Relaxed surfaces of ZrTiN2 (P4/mmm)

Miller indices refer to the conventional cell with roughly a = 3.1 Å, c = 4.4 Å. A slab's termination, or an adsorbate's site, needn't be the most stable one. Unless it was free, the lattice is the bulk crystal's, which may come from another functional.

A (100) slab (20 N, 10 Ti and 10 Zr atoms), relaxed in r2SCAN:
40
Lattice="4.4272 0 0 0 6.2823 0 0 0 30.7057" pbc="T T F"
N 2.214 0 7.641
Zr 0 0 7.683
N 0 1.524 9.031
N 0 4.759 9.031
Ti 2.214 1.418 9.224
Ti 2.214 4.864 9.224
Zr 0 3.141 10.511
N 2.214 3.141 10.61
Zr 0 0 10.733
N 2.214 0 10.696
N 0 1.607 12.208
Ti 2.214 1.566 12.186
N 0 4.676 12.208
Ti 2.214 4.716 12.186
Zr 0 0 13.804
N 2.214 0 13.786
Zr 0 3.141 13.777
N 2.214 3.141 13.758
N 0 1.571 15.353
Ti 2.214 1.571 15.353
N 0 4.712 15.353
Ti 2.214 4.712 15.353
Zr 0 0 16.928
N 2.214 0 16.948
Zr 0 3.141 16.902
N 2.214 3.141 16.919
N 0 1.534 18.498
Ti 2.214 1.575 18.52
N 0 4.748 18.498
Ti 2.214 4.707 18.52
Zr 0 3.141 19.972
N 2.214 3.141 20.009
N 2.214 0 20.095
Zr 0 0 20.195
Ti 2.214 1.723 21.482
Ti 2.214 4.56 21.482
N 0 1.618 21.675
N 0 4.665 21.675
Zr 0 3.141 23.023
N 2.214 3.141 23.065

A (210) slab (32 N, 16 Ti and 16 Zr atoms), relaxed in r2SCAN:
64
Lattice="4.4272 0 0 0 14.0476 0 0 0 26.2381" pbc="T T F"
N 0 13.519 7.522
Ti 2.214 13.61 7.782
N 2.214 1.486 8.24
Zr 0 1.465 8.294
Zr 0 8.542 8.281
N 2.214 8.567 8.263
N 0 3.54 8.897
N 0 10.47 8.902
Ti 2.214 10.422 9.123
Ti 2.214 3.438 9.163
Zr 0 12.562 9.479
Zr 0 5.522 9.622
N 2.214 12.649 9.557
N 2.214 5.528 9.671
Ti 2.214 7.541 10.204
N 0 7.717 10.231
N 0 0.7 10.281
Ti 2.214 0.688 10.349
Zr 0 9.82 11.043
Zr 0 2.812 11.085
N 2.214 2.782 11.085
N 2.214 9.84 11.051
Ti 2.214 12.036 11.639
N 0 4.925 11.708
N 0 11.948 11.694
Ti 2.214 4.905 11.78
Zr 0 7.029 12.344
N 2.214 7.028 12.373
Zr 0 14.041 12.404
N 2.214 14.034 12.46
N 0 2.102 13.125
Ti 2.214 2.067 13.119
N 0 9.136 13.113
Ti 2.214 9.171 13.119
Zr 0 11.245 13.834
N 2.214 11.252 13.778
Zr 0 4.209 13.894
N 2.214 4.21 13.865
N 0 6.313 14.53
Ti 2.214 6.333 14.459
N 0 13.337 14.544
Ti 2.214 13.249 14.599
Zr 0 1.418 15.195
N 2.214 1.398 15.187
Zr 0 8.426 15.153
N 2.214 8.456 15.153
Ti 2.214 10.55 15.889
N 0 3.521 16.007
Ti 2.214 3.697 16.034
N 0 10.538 15.957
Zr 0 5.716 16.616
N 2.214 5.71 16.567
N 2.214 12.637 16.681
Zr 0 12.724 16.76
Ti 2.214 0.816 17.115
Ti 2.214 7.8 17.075
N 0 0.768 17.336
N 0 7.698 17.341
Zr 0 9.773 17.944
Zr 0 2.696 17.957
N 2.214 2.671 17.975
N 2.214 9.752 17.998
Ti 2.214 11.676 18.456
N 0 11.767 18.716
